Relaxed structures: Mg3Ga

Films of Mg3Ga were cut with (0001) or (10-11) faces. Each has the bulk's composition, and bare surfaces. Indices refer to the conventional cell of the ordered crystal (R-3m). On the hexagonal axes of the simpler crystal in which Mg and Ga aren't told apart, (0001) is of the type {0001}. The in-plane lattice was held at the bulk's, and all atoms relaxed.

The (0001) surface of Mg3Ga (R-3m), 9.9 Å film, relaxed in r2SCAN:
16
Lattice="6.1004 0 0 -3.0502 5.2831 0 0 0 20.4446" pbc="T T F"
Mg 0 1.736 6.462
Mg -1.546 4.415 6.462
Mg 1.546 4.415 6.462
Ga 3.05 1.761 6.601
Ga 0 0 8.989
Mg 3.05 0.033 8.991
Mg 1.554 2.625 8.991
Mg 4.546 2.625 8.991
Mg 0 1.728 11.454
Ga 3.05 1.761 11.456
Mg -1.554 4.419 11.454
Mg 1.554 4.419 11.454
Ga 0 0 13.843
Mg 3.05 0.025 13.982
Mg 1.546 2.629 13.982
Mg 4.554 2.629 13.982

The (0001) surface of Mg3Ga (R-3m), 9.9 Å film, relaxed in PBEsol:
16
Lattice="6.0957 0 0 -3.0478 5.279 0 0 0 20.4446" pbc="T T F"
Mg 0 1.736 6.435
Mg -1.544 4.411 6.435
Mg 1.544 4.411 6.435
Ga 3.048 1.76 6.579
Ga 0 0 8.999
Mg 3.048 0.033 8.987
Mg 1.552 2.623 8.987
Mg 4.544 2.623 8.987
Ga 3.048 1.76 11.445
Mg 0 1.727 11.457
Mg -1.552 4.415 11.457
Mg 1.552 4.415 11.457
Ga 0 0 13.866
Mg 3.048 0.024 14.01
Mg 1.544 2.628 14.01
Mg 4.551 2.628 14.01

The (10-11) surface of Mg3Ga (R-3m), 10.4 Å film, relaxed in r2SCAN:
32
Lattice="6.1004 0 0 -3.0502 10.1025 0 0 0 22.069" pbc="T T F"
Mg 1.497 2.039 7.133
Mg 4.604 2.039 7.133
Mg -1.557 7.112 7.116
Mg 1.557 7.112 7.116
Mg 0 4.554 7.22
Mg 0 9.619 7.256
Ga 3.05 4.668 7.389
Ga 3.05 9.628 7.356
Mg 3.05 2.917 9.616
Ga 0 7.911 9.634
Ga 0 2.874 9.696
Mg 3.05 7.937 9.676
Mg 1.533 0.334 9.848
Mg 4.568 0.334 9.848
Mg -1.467 5.391 9.855
Mg 1.467 5.391 9.855
Mg 1.518 2.434 12.221
Mg 4.583 2.434 12.221
Mg -1.467 7.479 12.214
Mg 1.467 7.479 12.214
Mg 3.05 4.933 12.393
Ga 0 4.959 12.435
Ga 0 9.996 12.373
Mg 3.05 9.953 12.453
Ga 3.05 3.242 14.713
Ga 3.05 8.203 14.68
Mg 0 3.251 14.813
Mg 0 8.317 14.849
Mg 1.553 0.729 14.937
Mg 4.547 0.729 14.937
Mg -1.557 5.758 14.953
Mg 1.557 5.758 14.953

The (10-11) surface of Mg3Ga (R-3m), 10.4 Å film, relaxed in PBEsol:
32
Lattice="6.0957 0 0 -3.0478 10.1147 0 0 0 22.069" pbc="T T F"
Mg 1.5 2.077 7.13
Mg 4.596 2.077 7.13
Mg -1.553 7.152 7.127
Mg 1.553 7.152 7.127
Mg 0 4.591 7.198
Mg 0 9.662 7.238
Ga 3.048 4.69 7.39
Ga 3.048 9.669 7.363
Mg 3.048 2.951 9.638
Ga 0 2.918 9.716
Ga 0 7.97 9.676
Mg 3.048 7.985 9.699
Mg 1.531 0.371 9.832
Mg 4.565 0.371 9.832
Mg -1.468 5.435 9.836
Mg 1.468 5.435 9.836
Mg 1.517 2.4 12.237
Mg 4.578 2.4 12.237
Mg -1.468 7.451 12.233
Mg 1.468 7.451 12.233
Ga 0 4.916 12.393
Mg 3.048 4.901 12.37
Mg 3.048 9.935 12.431
Ga 0 9.968 12.353
Ga 3.048 3.217 14.706
Ga 3.048 8.196 14.679
Mg 0 3.224 14.831
Mg 1.548 0.694 14.939
Mg 4.548 0.694 14.939
Mg -1.553 5.734 14.942
Mg 1.553 5.734 14.942
Mg 0 8.295 14.871
